Relaxed surfaces of GeTe2 (P-3m1)

Miller indices refer to the conventional cell with roughly a = 3.9 Å, c = 6.5 Å. A slab's termination, or an adsorbate's site, needn't be the most stable one. Unless it was free, the lattice is the bulk crystal's, which may come from another functional.

A (11-21) slab (10 Ge and 20 Te atoms), relaxed in r2SCAN+rVV10 with the first 14 atoms held:
30
Lattice="6.6577 0 0 3.3289 6.9179 0 0 0 32.2441" pbc="T T F"
Te 4.438 3.661 12.19
Ge 6.658 5.316 12.669
Te 5.548 0.053 13.147
Te 7.767 3.127 14.036
Ge 3.329 4.782 14.515
Te 5.548 6.437 14.994
Te 4.438 2.593 15.883
Ge 6.658 4.248 16.361
Te 8.877 5.903 16.84
Te 1.11 2.059 17.729
Ge 3.329 3.714 18.208
Te 5.548 5.369 18.686
Te 4.438 1.525 19.575
Ge 6.658 3.18 20.054
Te 2.248 1.258 6.779
Ge 9.939 6.836 6.896
Te 4.069 4.596 8.303
Te 6.783 4.632 8.69
Ge 3.333 0.295 8.883
Te 5.75 1.142 9.204
Ge 3.49 5.976 10.93
Te 2.166 0.821 11.157
Te 8.966 4.847 20.726
Ge 3.498 2.766 21.669
Te 1.934 0.881 22.715
Te 5.374 3.809 23.079
Ge 6.337 1.672 24.314
Te 8.409 5.574 24.913
Te 3.112 0.592 25.222
Te 7.522 3.234 26.13

A (11-21) slab (10 Ge and 20 Te atoms), relaxed in r2SCAN+rVV10:
30
Lattice="6.6577 0 0 3.3289 6.9179 0 0 0 31.8336" pbc="T T F"
Te 7.226 5.584 6.595
Te 1.875 0.548 6.729
Ge 3.198 6.115 7.794
Te 4.414 3.944 8.652
Ge 6.742 5.396 9.458
Te 5.508 0.298 9.941
Te 7.834 3.243 10.558
Ge 3.366 4.763 11.28
Te 5.491 6.492 11.615
Te 4.459 2.644 12.607
Ge 6.661 4.262 13.122
Te 8.887 5.858 13.574
Te 1.107 2.099 14.466
Ge 3.329 3.697 15
Te 5.526 5.355 15.425
Te 4.461 1.54 16.408
Ge 6.658 3.197 16.833
Te 8.879 4.796 17.368
Te 1.1 1.037 18.26
Ge 3.326 2.632 18.712
Te 5.528 4.251 19.226
Te 4.496 0.403 20.219
Ge 6.621 2.131 20.553
Te 2.153 3.652 21.275
Te 4.478 6.597 21.893
Ge 3.245 1.498 22.376
Te 5.572 2.95 23.182
Ge 6.789 0.78 24.04
Te 8.112 6.346 25.105
Te 2.761 1.31 25.239

A (20-21) slab (20 Ge and 40 Te atoms), relaxed in r2SCAN+rVV10 with the first 22 atoms held:
60
Lattice="7.6877 0 0 1.9219 13.7017 0 0 0 30.4057" pbc="T T F"
Te 3.844 10.683 12.093
Te 7.688 10.683 12.093
Te 3.844 7.039 13.469
Te 7.688 7.039 13.469
Ge 1.922 12.084 13.588
Ge 5.766 12.084 13.588
Te 1.922 3.427 13.708
Te 5.766 3.427 13.708
Te 3.844 13.486 15.083
Te 7.688 13.486 15.083
Ge 3.844 4.829 15.203
Ge 7.688 4.829 15.203
Te 1.922 9.874 15.322
Te 5.766 9.874 15.322
Te 1.922 6.23 16.698
Te 5.766 6.23 16.698
Ge 3.844 11.275 16.817
Ge 7.688 11.275 16.817
Te 3.844 2.619 16.937
Te 7.688 2.619 16.937
Te 1.922 12.677 18.312
Te 5.766 12.677 18.312
Te 1.73 5.542 6.626
Ge 2.635 13.403 6.581
Te 5.598 7.113 7.345
Te 6.565 1.356 7.775
Te 1.559 1.919 8.019
Ge 3.427 6.205 8.511
Ge 7.835 6.366 8.544
Te 3.146 11.736 8.673
Te 6.715 10.287 9.532
Te 1.916 8.066 9.635
Ge 1.834 0.127 10.044
Ge 7.929 13.105 10.05
Te 3.831 4.28 10.213
Te 7.583 4.397 10.271
Te 5.042 8.413 10.862
Te 3.969 0.649 11.406
Te 7.635 0.801 11.69
Ge 1.894 5.564 12.017
Ge 5.795 5.579 12.088
Ge 5.737 4.079 18.318
Ge 1.95 4.094 18.389
Te 3.897 8.856 18.716
Te 7.563 9.009 19
Te 6.49 1.245 19.544
Te 3.949 5.261 20.135
Te 7.7 5.378 20.192
Ge 2.009 9.531 20.362
Ge 5.524 10.255 20.356
Te 1.927 1.592 20.771
Te 6.739 13.073 20.874
Te 2.62 11.623 21.733
Ge 3.697 3.292 21.861
Ge 8.104 3.453 21.894
Te 2.285 7.739 22.387
Te 4.967 8.302 22.631
Te 5.933 2.545 23.06
Te 2.114 4.116 23.779
Ge 3.131 9.956 23.824

A (11-20) slab (20 Ge and 40 Te atoms), relaxed in r2SCAN+rVV10 with the first 30 atoms held:
60
Lattice="6.6456 0 0 0 13.3155 0 0 0 33.4793" pbc="T T F"
Te 1.723 1.11 12.896
Ge 0 3.329 12.896
Te 4.923 5.548 12.896
Te 1.723 7.767 12.896
Ge 0 9.987 12.896
Te 4.923 12.206 12.896
Ge 0 0 14.818
Te 4.923 2.219 14.818
Te 1.723 4.438 14.818
Ge 0 6.658 14.818
Te 4.923 8.877 14.818
Te 1.723 11.096 14.818
Te 1.723 1.11 16.74
Ge 0 3.329 16.74
Te 4.923 5.548 16.74
Te 1.723 7.767 16.74
Ge 0 9.987 16.74
Te 4.923 12.206 16.74
Ge 0 0 18.662
Te 4.923 2.219 18.662
Te 1.723 4.438 18.662
Ge 0 6.658 18.662
Te 4.923 8.877 18.662
Te 1.723 11.096 18.662
Te 1.723 1.11 20.583
Ge 0 3.329 20.583
Te 4.923 5.548 20.583
Te 1.723 7.767 20.583
Ge 0 9.987 20.583
Te 4.923 12.206 20.583
Te 5.121 1.453 6.965
Te 1.524 11.863 6.965
Ge 0 0 8.51
Te 4.867 5.666 8.709
Te 1.779 7.649 8.709
Te 1.528 2.835 8.798
Ge 5.597 3.246 8.806
Ge 1.048 10.069 8.806
Te 5.117 10.481 8.798
Ge 0 6.658 10.761
Te 4.776 2.114 11.001
Te 1.859 4.481 11.021
Te 4.786 8.834 11.021
Te 1.869 11.202 11.001
Ge 0 0 11.156
Ge 0 0 22.323
Te 4.776 2.114 22.478
Te 1.859 4.481 22.458
Te 4.786 8.834 22.458
Te 1.869 11.202 22.478
Ge 0 6.658 22.718
Te 1.528 2.835 24.681
Ge 5.597 3.246 24.674
Ge 1.048 10.069 24.674
Te 5.117 10.481 24.681
Te 4.867 5.666 24.77
Te 1.779 7.649 24.77
Ge 0 0 24.969
Te 5.121 1.453 26.515
Te 1.524 11.863 26.515

A (11-22) slab (20 Ge and 40 Te atoms), relaxed in r2SCAN+rVV10 with the first 28 atoms held:
60
Lattice="6.6577 0 0 0 15.3543 0 0 0 30.9581" pbc="T T F"
Te 4.438 2.337 12.121
Te 4.438 10.014 12.121
Te 5.548 6.282 12.182
Te 5.548 13.959 12.182
Ge 0 3.828 12.984
Ge 0 11.505 12.984
Te 1.11 1.375 13.785
Te 2.219 5.319 13.846
Te 1.11 9.052 13.785
Te 2.219 12.996 13.846
Ge 3.329 2.866 14.647
Ge 3.329 10.543 14.647
Te 4.438 0.412 15.448
Te 4.438 8.089 15.448
Te 5.548 4.357 15.51
Te 5.548 12.034 15.51
Ge 0 1.903 16.311
Ge 0 9.581 16.311
Te 1.11 7.127 17.112
Te 1.11 14.804 17.112
Te 2.219 3.395 17.173
Te 2.219 11.072 17.173
Ge 3.329 0.941 17.975
Ge 3.329 8.618 17.975
Te 5.548 2.432 18.837
Te 4.438 6.165 18.776
Te 5.548 10.11 18.837
Te 4.438 13.842 18.776
Te 0.509 6.208 6.941
Te 5.119 8.074 7.195
Ge 3.494 13.631 7.42
Te 1.321 0.869 7.495
Te 2.157 10.952 7.782
Ge 3.127 6.624 8.144
Te 5.426 0.399 8.463
Te 4.871 11.57 8.557
Te 4.365 4.363 8.71
Ge 0.048 5.696 9.745
Ge 6.502 13.562 9.749
Te 2.413 14.73 9.703
Te 1.134 10.691 10.342
Te 1.112 3.355 10.42
Te 2.256 7.298 10.534
Ge 3.353 4.754 11.364
Ge 3.346 12.404 11.45
Ge 6.565 7.603 19.527
Ge 6.602 0.056 19.592
Te 1.24 12.48 20.485
Te 2.198 1.29 20.646
Te 0.92 5.14 20.653
Ge 3.284 6.073 21.134
Ge 3.243 14.259 21.197
Te 3.268 8.538 21.991
Te 5.64 0.179 22.252
Te 5.97 8.32 22.458
Te 4.349 4.5 22.836
Ge 0.217 13.253 22.76
Ge 0.015 5.747 23.185
Te 4.802 11.868 23.716
Te 2.824 13.773 24.044

A (0001) slab (2 Ge and 4 Te atoms), relaxed in r2SCAN+rVV10:
6
Lattice="3.8439 0 0 -1.9219 3.3289 0 0 0 24.351" pbc="T T F"
Te 1.922 1.11 7.082
Ge 0 0 8.781
Te 0 2.219 10.484
Te 1.922 1.11 13.867
Ge 0 0 15.57
Te 0 2.219 17.269

A (10-11) slab (6 Ge and 12 Te atoms), relaxed in r2SCAN+rVV10:
18
Lattice="3.8439 0 0 1.9219 7.4327 0 0 0 31.5671" pbc="T T F"
Te 3.843 6.784 6.077
Ge 3.845 6.304 8.526
Te 3.845 3.75 9.191
Te 1.923 7.401 9.917
Ge 1.923 4.309 11.254
Te 1.923 1.89 12.469
Te 3.845 5.423 12.948
Ge 3.844 2.943 14.274
Te 3.845 0.444 15.556
Te 1.921 3.985 16.011
Ge 1.922 1.486 17.293
Te 3.843 6.439 18.619
Te 3.843 2.539 19.098
Ge 3.843 0.12 20.313
Te 1.921 4.461 21.65
Te 1.921 0.679 22.376
Ge 3.843 5.558 23.041
Te 3.844 5.078 25.49

A (01-12) slab (21 Ge and 42 Te atoms), relaxed in r2SCAN+rVV10 with the first 27 atoms held:
63
Lattice="10.1619 0 0 -4.3619 10.6748 0 0 0 30.2867" pbc="T T F"
Ge 4.362 1.782 11.833
Ge 2.908 5.341 11.833
Ge 1.454 8.899 11.833
Te 1.781 2.804 12.269
Te 0.327 6.362 12.269
Te -1.127 9.921 12.269
Te 8.396 3.431 13.75
Te 6.943 6.989 13.75
Te 5.489 10.547 13.75
Ge 7.27 0.894 14.185
Ge 5.816 4.453 14.185
Ge 4.362 8.011 14.185
Te 4.689 1.916 14.62
Te 3.235 5.474 14.62
Te 1.781 9.033 14.62
Te 1.143 2.543 16.102
Te -0.311 6.101 16.102
Te -1.765 9.66 16.102
Ge 0.016 0.007 16.537
Ge -1.438 3.565 16.537
Ge -2.892 7.123 16.537
Te 7.597 1.028 16.972
Te 6.143 4.586 16.972
Te 4.689 8.145 16.972
Te 4.05 1.655 18.453
Te 2.597 5.213 18.453
Te 1.143 8.772 18.453
Te 4.009 7.787 6.943
Te 6.863 0.764 6.966
Ge 7.936 3.17 7.278
Ge 6.462 6.796 7.267
Ge 4.812 10.258 7.331
Te 5.696 4.371 8.278
Te 2.947 1.194 8.367
Te 2.165 5.15 8.762
Te 0.849 8.534 8.816
Ge -0.251 6.142 9.573
Ge 1.43 2.85 9.657
Te 6.96 7.827 9.737
Ge -1.325 9.63 9.661
Te 8.988 2.808 9.759
Te 5.023 10.34 10.12
Te 6.814 0.728 11.156
Te 5.659 4.373 11.225
Te 3.95 7.831 11.271
Ge 1.471 2.779 18.765
Ge 0.02 6.173 18.811
Ge -1.495 9.758 18.8
Te -1.114 3.691 19.341
Te 0.293 0.257 19.384
Te -2.582 7.135 19.357
Ge 4.073 1.739 21.057
Te 5.708 8.694 21.07
Ge 2.609 5.346 21.23
Ge 1.115 8.852 21.163
Te 6.383 2.71 21.676
Te 0.32 6.461 21.89
Te -1.061 10.088 21.929
Te 1.961 2.951 21.99
Te 9.062 0.139 22.783
Te 4.48 6.192 22.959
Te 2.617 9.233 23.326
Te 5.455 3.822 23.967
